Relaxed structures: R-3m KErS2(10-11) on Fd-3m Si(100)

4 cells of KErS2(10-11) on 8 of Si(100), with [01-1-1] along [011]; the film is strained by +1.6% and −0.8% in the plane and −0.5% along its normal. The learned potential PET-MAD placed the film on the substrate, for up to three pairs of terminations. DFT then relaxed up to 6 Å on each side of the interface, with the rest of the substrate held and the rest of the film rigid, and the same atoms of each slab alone.

The interface (24 Er, 16 H, 24 K, 48 S and 136 Si atoms), relaxed in r2SCAN+rVV10:
248
Lattice="-7.6806 0 0 -3.8403 -15.3612 0 0 0 60.48" pbc="T T F"
H -9.598 -13.702 7.92
H -5.758 -13.702 7.92
H -9.598 -9.861 7.92
H -5.758 -9.861 7.92
H -5.758 -6.021 7.92
H -1.918 -6.021 7.92
H -5.758 -2.181 7.92
H -1.918 -2.181 7.92
H -9.606 -11.671 9.07
H -5.766 -11.671 9.07
H -9.606 -7.83 9.07
H -5.766 -7.83 9.07
H -5.766 -3.99 9.07
H -1.926 -3.99 9.07
H -5.766 -0.15 9.07
H -1.926 -0.15 9.07
Si -9.601 -13.138 9.294
Si -5.761 -13.138 9.294
Si -9.601 -9.298 9.294
Si -5.761 -9.298 9.294
Si -5.761 -5.457 9.294
Si -1.921 -5.457 9.294
Si -5.761 -1.617 9.294
Si -1.921 -1.617 9.294
Si -7.682 -13.466 10.585
Si -3.842 -13.466 10.585
Si -7.682 -9.625 10.585
Si -3.842 -9.625 10.585
Si -7.682 -5.785 10.585
Si -3.842 -5.785 10.585
Si -7.682 -1.945 10.585
Si -3.842 -1.945 10.585
Si -7.68 -11.543 11.942
Si -3.84 -11.543 11.942
Si -7.68 -7.703 11.942
Si -3.84 -7.703 11.942
Si -7.68 -3.863 11.942
Si -3.84 -3.863 11.942
Si -7.68 -0.022 11.942
Si -3.84 -0.022 11.942
Si -9.601 -15.359 13.298
Si -5.761 -15.359 13.298
Si -9.601 -11.519 13.298
Si -5.761 -11.519 13.298
Si -5.761 -7.679 13.298
Si -1.921 -7.679 13.298
Si -5.761 -3.838 13.298
Si -1.921 -3.838 13.298
Si -9.601 -13.441 14.652
Si -5.76 -13.441 14.652
Si -9.601 -9.601 14.652
Si -5.76 -9.601 14.652
Si -5.76 -5.76 14.652
Si -1.92 -5.76 14.652
Si -5.76 -1.92 14.652
Si -1.92 -1.92 14.652
Si -7.681 -13.441 16.01
Si -3.84 -13.441 16.01
Si -7.681 -9.601 16.01
Si -3.84 -9.601 16.01
Si -7.681 -5.76 16.01
Si -3.84 -5.76 16.01
Si -7.681 -1.92 16.01
Si -3.84 -1.92 16.01
Si -7.681 -11.521 17.368
Si -3.84 -11.521 17.368
Si -7.681 -7.681 17.368
Si -3.84 -7.681 17.368
Si -7.681 -3.84 17.368
Si -3.84 -3.84 17.368
Si -3.84 0 17.368
Si 0 0 17.368
Si -9.601 -11.521 18.725
Si -5.76 -11.521 18.725
Si -5.76 -7.681 18.725
Si -1.92 -7.681 18.725
Si -5.76 -3.84 18.725
Si -1.92 -3.84 18.725
Si -5.76 0 18.725
Si -1.92 0 18.725
Si -9.601 -13.441 20.083
Si -5.76 -13.441 20.083
Si -9.601 -9.601 20.083
Si -5.76 -9.601 20.083
Si -5.76 -5.76 20.083
Si -1.92 -5.76 20.083
Si -5.76 -1.92 20.083
Si -1.92 -1.92 20.083
Si -7.681 -13.441 21.441
Si -3.84 -13.441 21.441
Si -7.681 -9.601 21.441
Si -3.84 -9.601 21.441
Si -7.681 -5.76 21.441
Si -3.84 -5.76 21.441
Si -7.681 -1.92 21.441
Si -3.84 -1.92 21.441
Si -7.681 -11.521 22.799
Si -3.84 -11.521 22.799
Si -7.681 -7.681 22.799
Si -3.84 -7.681 22.799
Si -7.681 -3.84 22.799
Si -3.84 -3.84 22.799
Si -3.84 0 22.799
Si 0 0 22.799
Si -9.601 -11.521 24.156
Si -5.76 -11.521 24.156
Si -5.76 -7.681 24.156
Si -1.92 -7.681 24.156
Si -5.76 -3.84 24.156
Si -1.92 -3.84 24.156
Si -5.76 0 24.156
Si -1.92 0 24.156
Si -9.601 -13.441 25.514
Si -5.76 -13.441 25.514
Si -9.601 -9.601 25.514
Si -5.76 -9.601 25.514
Si -5.76 -5.76 25.514
Si -1.92 -5.76 25.514
Si -5.76 -1.92 25.514
Si -1.92 -1.92 25.514
Si -7.68 -13.444 26.821
Si -7.649 -1.897 26.831
Si -3.831 -13.435 26.927
Si -7.681 -9.682 26.877
Si -3.872 -9.553 26.897
Si -3.873 -5.825 26.892
Si -7.659 -5.698 26.855
Si -3.852 -1.94 26.942
Si -7.752 -7.68 28.076
Si -7.54 -15.286 28.227
Si -3.936 -11.454 28.243
Si -7.543 -3.753 28.22
Si -7.679 -11.633 28.277
Si -3.909 -3.946 28.265
Si -7.549 -0.057 28.255
Si -4.011 -7.687 28.373
Si -1.863 -3.792 29.379
Si -1.924 -7.664 29.504
Si -9.418 -15.311 29.632
Si -5.616 -15.341 29.614
Si -9.678 -11.498 29.551
Si -5.789 -11.631 29.717
Si -6.087 -7.697 29.68
Si -5.76 -3.902 29.84
Si -9.037 -5.679 30.646
Si -8.933 -9.572 30.72
Si -2.288 -2.004 30.799
Si -4.657 -1.904 30.808
Si -10.212 -13.366 30.861
Si -6.536 -9.728 30.944
Si -5.117 -13.516 31.112
Si -6.638 -5.809 31.145
K -7.344 -0.892 32.048
K -4.491 -7.809 32.374
S -2.704 -5.382 32.423
S -8.96 -13.004 32.68
S -9.643 -9.179 32.783
S -4.588 -1.526 33.012
Er -6.896 -14.509 33.561
Er -7.616 -10.653 33.623
Er -8.407 -6.73 33.642
Er -2.251 -2.989 33.685
S -5.812 -12.285 34.6
S -7.762 -4.349 34.601
S -1.13 -0.726 34.577
S -6.573 -8.371 34.674
K -10.757 -13.54 35.161
K -4.974 -5.713 35.162
K -3.932 -9.829 35.265
K -6.047 -1.957 35.515
S -2.164 -7.12 35.952
S -8.01 -14.806 36.083
S -8.904 -10.96 36.061
S -3.27 -3.308 36.138
Er -6.923 -12.506 37.037
Er -7.856 -8.663 37.042
Er -8.832 -4.819 37.035
Er -2.15 -0.959 37.064
S -4.833 -13.99 37.937
S -5.793 -10.15 37.937
S -6.754 -6.31 37.937
S -7.713 -2.469 37.937
K -9.791 -15.348 38.728
K -3.07 -11.508 38.728
K -4.03 -7.668 38.728
K -4.99 -3.828 38.728
S -8.027 -12.865 39.519
S -8.987 -9.024 39.519
S -2.266 -5.184 39.519
S -3.226 -1.344 39.519
Er -5.926 -14.318 40.421
Er -6.886 -10.478 40.421
Er -7.846 -6.638 40.421
Er -1.126 -2.797 40.421
S -4.787 -11.93 41.323
S -5.747 -8.089 41.323
S -6.707 -4.249 41.323
S -7.667 -0.409 41.323
K -9.744 -13.288 42.114
K -3.023 -9.447 42.114
K -3.983 -5.607 42.114
K -4.944 -1.767 42.114
S -7.02 -14.645 42.905
S -7.98 -10.804 42.905
S -8.94 -6.964 42.905
S -2.219 -3.124 42.905
Er -5.879 -12.258 43.807
Er -6.839 -8.417 43.807
Er -7.799 -4.577 43.807
Er -1.079 -0.737 43.807
S -3.78 -13.709 44.709
S -4.74 -9.869 44.709
S -5.7 -6.029 44.709
S -6.66 -2.188 44.709
K -8.737 -15.067 45.5
K -9.697 -11.227 45.5
K -2.977 -7.387 45.5
K -3.937 -3.546 45.5
S -6.973 -12.584 46.291
S -7.933 -8.743 46.291
S -8.893 -4.903 46.291
S -2.173 -1.063 46.291
Er -4.893 -14.08 47.226
Er -5.833 -10.24 47.219
Er -6.813 -6.399 47.226
Er -7.753 -2.559 47.219
S -4.64 -7.88 48.046
S -6.561 -0.2 48.046
S -3.679 -11.743 48.059
S -5.599 -4.063 48.059
K -9.55 -9.228 49.046
K -3.789 -1.547 49.046
K -8.622 -12.985 49.085
K -2.861 -5.304 49.085
S -5.907 -14.336 49.832
S -6.801 -10.504 49.766
S -7.827 -6.655 49.832
S -1.04 -2.824 49.766
Er -4.572 -11.952 50.546
Er -5.58 -8.149 50.499
Er -6.493 -4.271 50.546
Er -7.5 -0.468 50.499
S -10.488 -13.59 51.624
S -3.72 -9.685 51.575
S -4.727 -5.91 51.624
S -5.64 -2.004 51.575
K -7.902 -14.936 52.477
K -2.141 -7.255 52.477

The strained slab of R-3m KErS2(10-11) alone (24 Er, 24 K and 48 S atoms), relaxed in r2SCAN+rVV10:
96
Lattice="-7.6806 0 0 -3.8403 -15.3612 0 0 0 34.56" pbc="T T F"
K -4.784 -7.808 6.974
K -6.704 -0.126 6.972
S -8.956 -13.052 7.895
S -9.878 -9.149 7.862
S -3.195 -5.372 7.895
S -4.118 -1.469 7.863
Er -8.136 -10.795 8.944
Er -2.376 -3.114 8.944
Er -7.137 -14.598 8.982
Er -9.057 -6.917 8.982
S -6.829 -8.415 9.625
S -1.069 -0.734 9.625
S -5.937 -12.248 9.693
S -7.858 -4.568 9.693
K -4.103 -9.773 10.345
K -6.024 -2.092 10.346
K -10.852 -13.519 10.382
K -5.092 -5.838 10.382
S -8.063 -14.863 11.392
S -9.026 -10.999 11.38
S -2.302 -7.183 11.391
S -3.266 -3.318 11.38
Er -6.895 -12.511 12.215
Er -7.838 -8.67 12.212
Er -8.815 -4.83 12.215
Er -2.078 -0.99 12.212
S -4.812 -14.008 13.106
S -5.773 -10.168 13.106
S -6.733 -6.328 13.106
S -7.693 -2.488 13.106
K -3.049 -11.526 13.898
K -4.01 -7.686 13.898
K -4.97 -3.846 13.898
K -5.93 -0.005 13.898
S -8.006 -12.883 14.688
S -8.966 -9.043 14.688
S -2.245 -5.202 14.688
S -3.206 -1.362 14.688
Er -5.905 -14.336 15.59
Er -6.865 -10.496 15.59
Er -7.825 -6.656 15.59
Er -1.105 -2.816 15.59
S -4.766 -11.948 16.492
S -5.726 -8.108 16.492
S -6.686 -4.267 16.492
S -7.646 -0.427 16.492
K -9.723 -13.306 17.284
K -3.003 -9.466 17.284
K -3.963 -5.625 17.284
K -4.923 -1.785 17.284
S -6.999 -14.663 18.074
S -7.959 -10.822 18.074
S -8.919 -6.982 18.074
S -2.199 -3.142 18.074
Er -5.858 -12.276 18.976
Er -6.818 -8.436 18.976
Er -7.778 -4.595 18.976
Er -1.058 -0.755 18.976
S -3.759 -13.728 19.878
S -4.719 -9.887 19.878
S -5.679 -6.047 19.878
S -6.639 -2.207 19.878
K -8.716 -15.086 20.67
K -9.676 -11.245 20.67
K -2.956 -7.405 20.67
K -3.916 -3.565 20.67
S -6.952 -12.602 21.46
S -7.912 -8.762 21.46
S -8.872 -4.921 21.46
S -2.152 -1.081 21.46
Er -4.872 -14.098 22.396
Er -5.812 -10.258 22.388
Er -6.793 -6.418 22.396
Er -7.732 -2.577 22.388
S -3.659 -11.762 23.229
S -4.62 -7.899 23.215
S -5.579 -4.081 23.229
S -6.54 -0.218 23.215
K -9.529 -9.246 24.215
K -3.768 -1.566 24.215
K -8.601 -13.003 24.254
K -2.841 -5.322 24.254
S -6.78 -10.522 24.936
S -1.019 -2.842 24.936
S -5.886 -14.354 25.002
S -7.806 -6.673 25.002
Er -4.552 -11.97 25.715
Er -5.559 -8.167 25.669
Er -6.472 -4.29 25.715
Er -7.479 -0.487 25.669
S -3.699 -9.703 26.744
S -5.619 -2.022 26.744
S -10.467 -13.609 26.793
S -4.707 -5.928 26.793
K -7.881 -14.954 27.647
K -2.12 -7.274 27.647
